Relaxed structures from a DFT study of an N vacancy near the interface of SiO2 on Si3N4

They can include metastable forms and reference structures, such as a clean host or a free molecule. Learned potentials proposed many of the starting structures, and made any amorphous part.

A periodic cell (H11N80O75Si97, net moment 1 μB), relaxed in HSE06:
263
Lattice="11.3 0 0 0 11.3 0 0.0291 0.0511 25.4063" pbc="T T T"
O 6.259 10.134 0.139
Si 1.07 7.901 0.234
O 8.989 5.909 0.349
Si 6.846 8.623 0.254
Si 3.189 9.75 0.35
O 10.474 10.595 0.325
N 10.692 7.885 0.475
Si 9.629 2.284 0.679
O 4.985 5.907 0.811
O 11.086 2.978 0.89
N 4.118 8.344 0.862
N 1.647 9.363 0.951
Si 1.155 2.061 1.06
Si 6.133 4.8 1.093
N 3.777 11.17 1.099
N 8.299 3.13 1.283
Si 3.488 3.899 1.268
Si 5.504 10.933 1.287
Si 9.972 6.638 1.412
N 6.269 1.061 1.614
O 2.543 2.634 1.668
N 5.076 3.543 1.741
N 9.269 0.916 1.825
N 6.593 7.971 1.837
Si 1.505 6.343 1.863
Si 10.619 11.169 1.874
N 11.224 5.582 1.951
Si 7.775 1.63 2.066
N 0.672 0.935 2.221
N 2.687 5.102 2.195
N 7.111 5.301 2.431
Si 5.011 8.439 2.399
Si 1.289 9.286 2.646
Si 5.518 2.185 2.72
Si 8.047 3.922 2.799
N 5.202 10.081 2.803
N 9.126 7.122 2.901
N 10.96 9.85 2.89
Si 3.762 11.059 2.896
Si 7.375 6.938 2.962
H 10.259 9.125 2.987
N 1.451 7.646 3.141
N 7.082 2.573 3.403
Si 11.003 4.678 3.409
H 3.579 6.963 3.519
N 2.389 10.263 3.547
N 4.312 1.295 3.629
N 0.9 3.489 3.677
N 9.512 3.899 3.712
Si 2.397 4.331 3.736
N 4.39 7.527 3.716
Si 0.711 1.761 3.826
H 9.717 1.875 4.069
N 10.477 1.355 4.472
Si 9.65 6.733 4.53
N 11.162 6.026 4.621
N 6.815 7.394 4.584
N 2.429 5.722 4.676
Si 1.337 6.961 4.728
N 1.953 1.211 4.914
N 3.444 3.583 4.893
Si 3.522 1.923 5.078
N 8.437 5.57 5.117
Si 1.895 10.786 5.126
H 7.424 2.49 5.196
Si 5.236 7.234 5.173
Si 9.053 4.041 5.439
N 0.328 10.458 5.679
Si 10.286 0.351 5.783
N 9.259 7.799 5.839
N 8.076 2.736 5.949
Si 3.301 5.014 5.907
Si 7.782 6.864 5.92
N 4.858 5.691 6.019
N 1.861 7.714 6.224
H 10.89 4.991 6.348
N 3.065 10.177 6.253
N 8.925 10.709 6.264
H 5.545 10.717 6.396
N 10.197 4.311 6.638
N 5.06 8.308 6.558
N 4.172 1.585 6.662
Si 3.35 8.553 6.806
Si 9.29 9.108 6.882
Si 4.278 11.177 6.956
N 10.721 0.875 7.331
N 2.282 5.175 7.334
Si 5.786 5.294 7.426
N 6.994 6.579 7.392
Si 0.342 10.663 7.386
Si 7.477 2.516 7.539
N 6.07 3.568 7.639
Si 1.845 6.8 7.735
N 7.69 9.188 7.723
Si 7.98 10.921 7.735
Si 6.324 8.162 7.845
N 6.797 0.896 7.904
N 10.753 9.301 7.944
N 1.626 0.228 8.14
Si 4.684 2.575 8.078
Si 10.261 3.815 8.234
N 0.593 3.176 8.272
N 3.175 7.7 8.328
Si 0.535 1.516 8.416
N 8.931 2.74 8.501
Si 1.968 4.083 8.611
N 4.217 10.879 8.682
N 4.907 5.556 8.849
N 3.272 3.105 8.874
N 0.593 6.964 8.927
Si 5.666 0.396 9.225
N 8.874 11.183 9.177
Si 0.245 8.615 9.286
Si 4.308 7.03 9.44
Si 2.595 10.989 9.422
N 5.623 8.166 9.459
Si 9.411 1.477 9.571
N 10.229 4.881 9.577
H 5.288 4.999 9.604
N 5.101 1.884 9.699
N 1.697 9.563 9.852
N 11.09 1.283 9.972
H 9.388 4.841 10.132
N 1.726 4.858 10.143
Si 0.259 5.758 10.19
N 6.465 10.67 10.29
Si 3.567 2.311 10.405
N 2.412 1.007 10.66
Si 8.051 11.199 10.666
Si 5.876 9.156 10.836
N 10.915 8.69 10.879
N 8.445 1.593 10.97
N 3.878 6.503 11.033
H 8.811 7.045 11.025
Si 2.937 5.034 11.339
Si 0.655 0.867 11.368
Si 1.183 9.219 11.451
N 3.666 3.484 11.704
N 11.181 6.263 11.83
Si 9.984 7.545 11.755
O 7.062 8.756 11.906
N 4.485 9.176 11.912
N 8.711 10.772 12.218
Si 3.775 7.644 12.315
N 0.96 10.681 12.266
N 2.048 8.026 12.393
Si 9.085 1.183 12.479
N 10.791 1.595 12.593
O 2.24 5.426 12.768
O 5.594 4.737 12.939
Si 1.163 6.626 12.927
Si 7.454 9.943 12.989
N 6.1 11.062 13.029
Si 4.518 3.531 13.251
N 9.614 8.165 13.306
Si 4.627 10.239 13.314
H 10.183 8.978 13.514
O 3.274 11.11 13.52
O 5.405 2.238 13.583
O 8.04 1.654 13.654
N 4.661 7.058 13.753
Si 1.712 10.738 13.79
Si 6.515 1.15 13.945
Si 6.006 5.96 13.915
O 7.455 6.747 13.894
Si 0.108 1.868 14.139
O 1.155 3.085 14.23
O 0.854 6.889 14.509
Si 8.419 7.937 14.509
O 0.939 0.563 14.613
O 3.583 3.712 14.61
N 7.588 9.443 14.637
O 1.514 9.428 14.685
N 4.87 9.547 14.897
O 10.231 2.095 15.199
Si 4.533 7.921 15.245
O 6.183 5.156 15.322
Si 2.239 3.271 15.433
O 6.411 0.535 15.458
Si 1.543 8.023 15.464
Si 6.309 10.196 15.617
O 3.064 7.639 15.831
O 9.128 7.75 15.947
O 2.417 1.851 16.254
O 5.641 7.391 16.334
O 1.547 4.348 16.48
Si 6.339 5.96 16.711
Si 10.236 1.954 16.8
O 10.523 5.783 16.819
O 0.844 8.221 16.9
O 8.752 1.524 17.198
Si 9.313 6.771 17.216
O 6.195 9.963 17.228
O 0.088 0.943 17.284
O 7.841 6.078 17.306
Si 1.693 0.872 17.386
Si 0.211 4.642 17.397
O 10.572 3.348 17.497
O 1.96 10.549 17.527
O 5.509 5.121 17.771
Si 1.214 9.222 18.134
O 4.706 2.778 18.359
Si 7.987 1.763 18.589
O 7.294 3.229 18.648
O 9.66 7.476 18.646
Si 5.849 10.752 18.606
O 4.394 0.145 18.718
O 6.845 0.682 18.745
O 2.281 1.555 18.734
Si 5.816 3.892 18.757
O 11.08 9.662 18.755
O 0.558 5.041 18.908
Si 3.852 1.623 19.108
O 2.064 8.367 19.255
Si 9.963 8.797 19.55
O 9.065 1.445 19.742
O 8.54 9.514 19.785
O 6.019 9.807 19.917
O 5.706 4.586 20.205
O 3.787 6.502 20.248
Si 0.712 4.891 20.505
Si 2.455 7.404 20.525
O 3.957 2.08 20.651
O 1.83 3.742 20.706
O 1.264 6.364 20.944
Si 7.342 9.786 20.856
Si 4.79 5.551 21.118
O 10.577 8.678 21.06
Si 8.964 0.919 21.27
O 10.639 4.445 21.298
Si 3.112 3.161 21.499
O 7.661 11.255 21.509
O 10.237 11.289 21.638
O 2.812 8.324 21.82
O 3.948 4.467 21.995
O 5.715 6.475 22.041
O 7.201 8.652 22.002
O 8.922 2.333 22.065
Si 10.802 9.868 22.166
Si 10.011 3.474 22.476
O 1.069 10.094 22.487
O 2.608 2.298 22.746
Si 6.753 7.362 22.896
O 11.229 2.565 23.014
Si 2.154 9.061 23.091
O 8.046 6.457 23.278
O 10.075 9.377 23.513
Si 1.38 2.79 23.64
O 9.308 4.299 23.687
O 1.457 4.463 23.655
O 1.361 7.982 24.034
O 3.581 6.536 24.126
O 3.198 9.787 24.107
Si 8.315 5.343 24.435
N 6.069 7.773 24.417
Si 2.501 5.355 24.534
H 9.507 1.828 24.726
O 1.51 1.818 24.922
O 6.904 4.756 25.023
O 3.44 4.137 25.083
Si 9.943 9.26 25.11
Si 4.67 7.159 25.186
O 8.418 8.89 25.388

A periodic cell (H11N80O75Si97, charge -1), relaxed in HSE06:
263
Lattice="11.3 0 0 0 11.3 0 0.0291 0.0511 25.4063" pbc="T T T"
O 6.258 10.131 0.126
Si 6.818 8.609 0.241
O 8.987 5.955 0.325
O 10.446 10.604 0.295
Si 1.072 7.94 0.389
Si 3.171 9.765 0.387
N 10.677 7.931 0.548
Si 9.64 2.307 0.64
O 11.13 2.949 0.793
O 4.998 5.901 0.817
N 4.111 8.353 0.865
Si 1.174 1.996 1.007
N 1.644 9.419 1.039
Si 6.141 4.795 1.09
N 3.8 11.19 1.097
Si 3.543 3.76 1.226
Si 1.5 5.833 1.212
N 8.324 3.163 1.265
Si 5.519 10.936 1.28
Si 9.978 6.646 1.422
N 6.301 1.053 1.622
O 2.588 2.503 1.596
N 5.128 3.509 1.737
N 9.281 0.953 1.781
N 6.587 7.972 1.836
Si 10.601 11.189 1.843
N 11.202 5.512 1.871
Si 7.798 1.656 2.04
N 2.727 4.981 2.119
N 0.653 0.945 2.209
N 7.117 5.299 2.425
Si 5.005 8.453 2.399
Si 5.563 2.178 2.739
Si 1.251 9.374 2.744
Si 8.076 3.937 2.791
N 5.215 10.096 2.798
N 9.123 7.097 2.905
N 10.904 9.953 2.923
Si 3.786 11.097 2.896
Si 7.372 6.933 2.952
H 10.251 9.192 3.045
N 1.324 7.86 3.331
N 7.128 2.577 3.397
Si 11.03 4.689 3.385
H 3.399 7.279 3.55
N 4.348 1.319 3.647
N 0.932 3.501 3.631
N 2.405 10.377 3.558
N 9.534 3.905 3.704
Si 2.417 4.382 3.701
N 4.361 7.558 3.71
Si 0.724 1.785 3.807
H 9.724 1.869 4.043
N 10.495 1.402 4.488
Si 9.661 6.716 4.524
N 11.157 5.984 4.612
N 6.791 7.381 4.569
N 2.417 5.759 4.653
Si 1.305 7.009 4.71
N 1.953 1.261 4.937
N 3.453 3.618 4.877
Si 3.526 1.962 5.074
N 8.431 5.56 5.117
Si 1.912 10.83 5.138
H 7.448 2.485 5.188
Si 5.205 7.245 5.157
Si 9.072 4.039 5.427
N 0.343 10.49 5.687
Si 10.3 0.371 5.777
N 9.249 7.795 5.825
N 8.09 2.736 5.948
Si 3.281 5.043 5.883
Si 7.769 6.858 5.899
N 4.841 5.711 6.025
H 10.916 4.967 6.33
N 1.864 7.697 6.27
N 3.059 10.186 6.274
N 8.938 10.718 6.257
H 5.547 10.73 6.394
N 10.207 4.312 6.639
N 5.049 8.318 6.56
N 4.174 1.6 6.664
Si 3.334 8.553 6.819
Si 9.29 9.107 6.862
Si 4.278 11.187 6.953
N 10.712 0.882 7.346
N 2.288 5.172 7.34
Si 5.78 5.304 7.415
N 6.99 6.586 7.382
Si 0.341 10.669 7.387
Si 7.481 2.526 7.531
N 6.073 3.576 7.632
N 7.689 9.197 7.71
Si 7.988 10.925 7.723
Si 1.862 6.796 7.753
Si 6.321 8.168 7.827
N 6.806 0.902 7.905
N 10.752 9.302 7.941
N 1.624 0.236 8.149
Si 4.687 2.585 8.073
Si 10.264 3.823 8.233
N 0.595 3.181 8.285
Si 0.534 1.521 8.418
N 3.187 7.701 8.36
N 8.93 2.752 8.507
Si 1.974 4.084 8.61
N 4.222 10.891 8.686
N 3.275 3.104 8.882
N 4.922 5.553 8.858
N 0.601 6.964 8.945
Si 5.673 0.405 9.221
N 8.876 11.185 9.174
Si 0.246 8.615 9.279
Si 4.325 7.028 9.445
Si 2.601 10.993 9.42
N 5.639 8.166 9.459
Si 9.416 1.48 9.56
N 10.236 4.883 9.586
H 5.319 4.997 9.604
N 5.112 1.893 9.702
N 1.697 9.57 9.854
N 11.093 1.286 9.978
H 9.394 4.84 10.14
N 1.734 4.858 10.149
Si 0.267 5.758 10.195
N 6.466 10.678 10.294
Si 3.574 2.311 10.405
N 2.42 1.006 10.67
Si 8.055 11.204 10.66
Si 5.884 9.159 10.828
N 10.918 8.691 10.88
N 8.451 1.596 10.966
N 3.894 6.499 11.043
H 8.816 7.044 11.032
Si 2.945 5.035 11.341
Si 0.663 0.866 11.366
Si 1.187 9.22 11.447
N 3.669 3.482 11.712
N 11.188 6.263 11.84
Si 9.993 7.544 11.755
O 7.067 8.758 11.906
N 4.494 9.176 11.913
N 8.715 10.775 12.215
Si 3.781 7.645 12.314
N 0.961 10.678 12.271
N 2.055 8.03 12.398
Si 9.091 1.185 12.472
N 10.795 1.593 12.597
O 2.25 5.428 12.773
O 5.596 4.735 12.945
Si 1.173 6.628 12.931
Si 7.459 9.947 12.983
N 6.104 11.064 13.032
Si 4.518 3.529 13.253
N 9.623 8.165 13.309
Si 4.632 10.238 13.312
H 10.185 8.985 13.51
O 3.276 11.104 13.527
O 5.408 2.239 13.591
O 8.044 1.657 13.65
N 4.668 7.06 13.757
Si 1.713 10.732 13.792
Si 6.521 1.152 13.944
Si 6.01 5.962 13.914
O 7.461 6.747 13.894
Si 0.108 1.86 14.142
O 1.149 3.082 14.242
O 0.868 6.889 14.518
Si 8.425 7.939 14.506
O 0.941 0.558 14.617
O 3.583 3.703 14.616
N 7.597 9.446 14.633
O 1.514 9.428 14.7
N 4.879 9.549 14.898
O 10.228 2.081 15.204
Si 4.543 7.924 15.247
O 6.19 5.156 15.321
Si 2.239 3.263 15.439
O 6.423 0.537 15.459
Si 1.552 8.022 15.477
Si 6.32 10.198 15.612
O 3.076 7.644 15.839
O 9.128 7.748 15.948
O 2.411 1.84 16.258
O 5.652 7.393 16.334
O 1.553 4.344 16.488
Si 6.345 5.959 16.71
Si 10.233 1.95 16.805
O 10.527 5.779 16.815
O 0.859 8.207 16.918
O 8.748 1.531 17.208
Si 9.316 6.767 17.216
O 6.213 9.961 17.222
O 0.082 0.935 17.29
O 7.847 6.068 17.303
Si 1.687 0.86 17.392
Si 0.214 4.641 17.401
O 10.576 3.345 17.493
O 1.95 10.538 17.546
O 5.509 5.124 17.767
Si 1.206 9.21 18.161
O 4.703 2.778 18.323
Si 7.982 1.765 18.601
O 9.656 7.468 18.647
Si 5.85 10.749 18.596
O 4.393 0.144 18.678
O 6.838 0.684 18.744
O 2.281 1.55 18.732
O 7.285 3.229 18.659
Si 5.803 3.892 18.754
O 11.061 9.653 18.753
O 0.548 5.04 18.912
Si 3.858 1.621 19.083
O 2.039 8.366 19.302
Si 9.949 8.789 19.56
O 9.054 1.436 19.754
O 8.519 9.494 19.789
O 6.004 9.806 19.906
O 5.674 4.586 20.196
O 3.745 6.488 20.284
Si 0.704 4.87 20.51
O 3.984 2.078 20.62
Si 2.418 7.396 20.582
O 1.836 3.728 20.676
Si 7.32 9.771 20.86
O 1.226 6.345 20.964
Si 4.756 5.528 21.136
O 10.567 8.669 21.062
Si 8.945 0.907 21.284
O 10.631 4.408 21.289
Si 3.103 3.123 21.483
O 7.638 11.243 21.506
O 10.212 11.27 21.645
O 2.76 8.292 21.89
O 3.941 4.416 21.998
O 7.158 8.634 21.995
O 8.892 2.324 22.073
O 5.683 6.452 22.05
Si 10.786 9.851 22.184
Si 9.998 3.454 22.483
O 1.048 10.084 22.502
O 2.571 2.187 22.662
Si 6.717 7.346 22.906
O 11.205 2.517 22.992
Si 2.111 9.053 23.167
O 8.021 6.45 23.261
O 10.05 9.346 23.513
Si 1.374 2.695 23.597
O 1.514 4.351 23.607
O 9.315 4.31 23.679
O 1.323 8.033 24.15
O 3.172 9.81 24.139
O 3.495 6.461 24.206
Si 8.314 5.354 24.434
N 6.018 7.756 24.412
Si 2.496 5.186 24.612
H 9.464 1.857 24.692
O 1.51 1.71 24.868
O 3.552 3.999 25.032
O 6.91 4.754 25.015
Si 9.924 9.247 25.12
Si 4.617 7.135 25.201
O 8.388 8.863 25.343

A periodic cell (H11N80O75Si97, charge -2, net moment 1 μB), relaxed in HSE06:
263
Lattice="11.3 0 0 0 11.3 0 0.0291 0.0511 25.4063" pbc="T T T"
O 6.271 10.129 0.119
Si 6.828 8.606 0.241
O 8.993 5.963 0.324
O 10.453 10.605 0.293
Si 1.084 7.941 0.387
Si 3.182 9.767 0.383
N 10.688 7.931 0.545
Si 9.653 2.309 0.642
O 11.143 2.951 0.785
O 5.008 5.902 0.818
N 4.123 8.354 0.863
Si 1.185 1.995 1.007
N 1.654 9.423 1.03
Si 6.151 4.797 1.096
N 3.815 11.191 1.087
Si 3.555 3.76 1.221
Si 1.512 5.837 1.211
N 8.34 3.168 1.266
Si 5.533 10.938 1.274
Si 9.99 6.648 1.424
N 6.317 1.055 1.613
O 2.602 2.5 1.586
N 5.14 3.509 1.732
N 9.293 0.955 1.779
N 6.601 7.972 1.833
Si 10.613 11.191 1.844
N 11.214 5.511 1.864
Si 7.811 1.66 2.04
N 2.739 4.979 2.111
N 0.663 0.947 2.207
N 7.13 5.301 2.426
Si 5.02 8.455 2.4
Si 5.577 2.178 2.735
Si 1.266 9.374 2.741
Si 8.092 3.939 2.797
N 5.229 10.1 2.79
N 9.139 7.098 2.904
N 10.918 9.95 2.916
Si 3.798 11.101 2.89
Si 7.388 6.936 2.957
H 10.262 9.194 3.053
N 1.342 7.856 3.316
N 7.141 2.579 3.394
Si 11.046 4.691 3.384
N 2.417 10.384 3.546
N 4.362 1.322 3.633
N 0.949 3.503 3.623
H 3.429 7.262 3.553
N 9.552 3.907 3.703
Si 2.434 4.383 3.699
N 4.386 7.559 3.711
Si 0.74 1.786 3.813
H 9.743 1.886 4.081
N 10.517 1.399 4.497
Si 9.681 6.716 4.527
N 2.441 5.764 4.641
N 11.178 5.988 4.602
N 6.815 7.386 4.568
Si 1.33 7.014 4.705
N 1.978 1.266 4.924
N 3.475 3.623 4.864
Si 3.549 1.967 5.069
N 8.45 5.561 5.115
Si 1.935 10.834 5.137
H 7.476 2.478 5.206
Si 5.23 7.251 5.165
Si 9.098 4.041 5.434
N 0.37 10.495 5.684
Si 10.333 0.378 5.803
N 9.274 7.796 5.821
N 8.133 2.728 5.95
Si 3.303 5.049 5.878
Si 7.794 6.864 5.902
N 4.867 5.714 6.018
N 3.097 10.185 6.241
H 10.947 4.962 6.343
N 1.887 7.701 6.258
N 8.976 10.712 6.266
H 5.595 10.757 6.26
N 4.218 1.601 6.635
N 10.235 4.307 6.639
N 5.079 8.327 6.557
Si 3.359 8.56 6.815
Si 9.327 9.104 6.871
Si 4.347 11.178 6.893
N 2.304 5.172 7.322
N 10.748 0.872 7.371
Si 5.811 5.301 7.411
N 7.012 6.592 7.378
Si 0.375 10.665 7.393
Si 7.528 2.514 7.541
N 6.119 3.579 7.607
Si 1.879 6.794 7.744
N 7.724 9.193 7.718
Si 8.043 10.924 7.744
Si 6.347 8.176 7.837
N 6.852 0.886 7.877
N 10.788 9.29 7.931
Si 4.728 2.589 8.049
N 1.658 0.217 8.144
Si 10.306 3.791 8.23
N 0.639 3.158 8.256
N 3.212 7.691 8.341
Si 0.567 1.498 8.476
N 8.971 2.728 8.518
Si 2.005 4.072 8.595
N 4.296 10.847 8.603
N 4.951 5.552 8.848
N 3.328 3.123 8.862
N 0.616 6.962 8.927
Si 5.706 0.39 9.181
N 8.912 11.179 9.205
Si 0.286 8.619 9.281
Si 4.34 7.02 9.439
Si 2.671 10.968 9.392
N 5.65 8.161 9.459
Si 9.459 1.478 9.624
N 5.178 1.895 9.645
N 10.254 4.878 9.561
H 5.318 4.976 9.594
N 1.738 9.549 9.844
N 11.135 1.326 10.036
N 1.747 4.861 10.121
H 9.445 4.763 10.152
Si 0.278 5.757 10.172
N 6.466 10.67 10.286
Si 3.636 2.273 10.369
N 2.603 0.924 10.586
Si 8.048 11.202 10.67
Si 5.862 9.164 10.83
N 10.928 8.712 10.866
N 8.406 1.593 10.971
N 3.892 6.497 11.03
H 8.824 7.071 10.987
Si 2.946 5.022 11.32
Si 1.183 9.287 11.444
Si 0.755 1.087 11.508
N 3.68 3.474 11.678
Si 9.996 7.564 11.724
N 11.182 6.271 11.809
O 7.02 8.747 11.924
N 4.461 9.179 11.906
N 8.643 10.781 12.245
Si 3.753 7.645 12.298
N 0.948 10.734 12.266
N 2.039 8.048 12.395
Si 8.981 1.201 12.518
N 10.604 1.618 12.684
O 2.242 5.436 12.746
Si 1.161 6.639 12.905
O 5.572 4.704 12.965
Si 7.393 9.948 12.992
N 6.035 11.055 13.048
Si 4.456 3.52 13.251
N 9.6 8.168 13.284
Si 4.565 10.233 13.317
H 10.13 9.013 13.47
O 5.287 2.209 13.639
O 3.234 11.108 13.583
O 7.912 1.681 13.675
N 4.646 7.046 13.747
Si 1.649 10.778 13.797
Si 5.985 5.947 13.909
O 7.44 6.729 13.884
Si 6.418 1.139 13.972
Si 0.019 1.892 14.151
O 1.056 3.125 14.284
O 0.831 6.891 14.492
Si 8.402 7.931 14.479
O 0.868 0.589 14.645
O 3.512 3.731 14.609
N 7.552 9.426 14.636
O 1.442 9.455 14.7
N 4.833 9.527 14.902
Si 4.496 7.905 15.234
O 10.188 2.14 15.275
O 6.169 5.158 15.328
Si 2.177 3.276 15.439
Si 1.502 8.037 15.444
O 6.348 0.51 15.485
Si 6.272 10.169 15.614
O 3.022 7.639 15.81
O 9.107 7.727 15.924
O 2.378 1.854 16.263
O 5.588 7.382 16.348
O 1.518 4.345 16.528
Si 6.305 5.963 16.712
O 10.471 5.749 16.831
Si 10.215 1.958 16.855
O 0.827 8.201 16.906
O 8.73 1.516 17.246
Si 9.279 6.767 17.207
O 6.188 9.935 17.235
O 0.057 0.927 17.327
O 7.8 6.093 17.322
Si 1.662 0.859 17.382
Si 0.18 4.636 17.432
O 1.935 10.534 17.535
O 10.564 3.33 17.601
O 5.481 5.111 17.769
Si 1.189 9.204 18.14
O 4.689 2.761 18.321
Si 7.956 1.754 18.623
O 9.628 7.48 18.635
Si 5.832 10.731 18.601
O 4.375 0.126 18.693
O 2.266 1.532 18.732
O 7.262 3.219 18.678
O 6.816 0.668 18.768
Si 5.781 3.881 18.752
O 11.052 9.654 18.751
O 0.526 5.09 18.93
Si 3.839 1.607 19.078
O 2.02 8.359 19.292
Si 9.936 8.793 19.55
O 9.025 1.437 19.783
O 8.512 9.508 19.794
O 5.991 9.794 19.92
O 5.654 4.579 20.196
O 3.737 6.493 20.282
Si 0.692 4.884 20.519
O 3.968 2.079 20.613
Si 2.409 7.402 20.576
O 1.82 3.733 20.671
Si 7.311 9.768 20.866
O 1.227 6.35 20.991
Si 4.744 5.528 21.132
O 10.556 8.669 21.055
Si 8.93 0.902 21.306
O 10.623 4.411 21.303
Si 3.088 3.126 21.473
O 7.625 11.234 21.532
O 10.202 11.268 21.659
O 2.763 8.303 21.879
O 3.924 4.419 21.994
O 5.679 6.445 22.049
O 7.161 8.623 21.994
O 8.886 2.319 22.1
Si 10.782 9.846 22.181
Si 9.997 3.451 22.493
O 1.046 10.082 22.496
O 2.565 2.187 22.655
Si 6.717 7.337 22.905
O 11.206 2.514 22.995
Si 2.114 9.056 23.161
O 8.021 6.439 23.256
O 10.056 9.337 23.513
Si 1.376 2.693 23.599
O 1.516 4.349 23.612
O 9.322 4.309 23.692
O 1.331 8.033 24.144
O 3.179 9.81 24.132
O 3.504 6.46 24.205
Si 8.32 5.354 24.439
N 6.026 7.753 24.411
Si 2.504 5.185 24.613
H 9.473 1.858 24.695
O 1.518 1.704 24.866
O 3.564 3.998 25.025
O 6.917 4.754 25.019
Si 9.933 9.246 25.121
Si 4.624 7.134 25.203
O 8.398 8.861 25.339
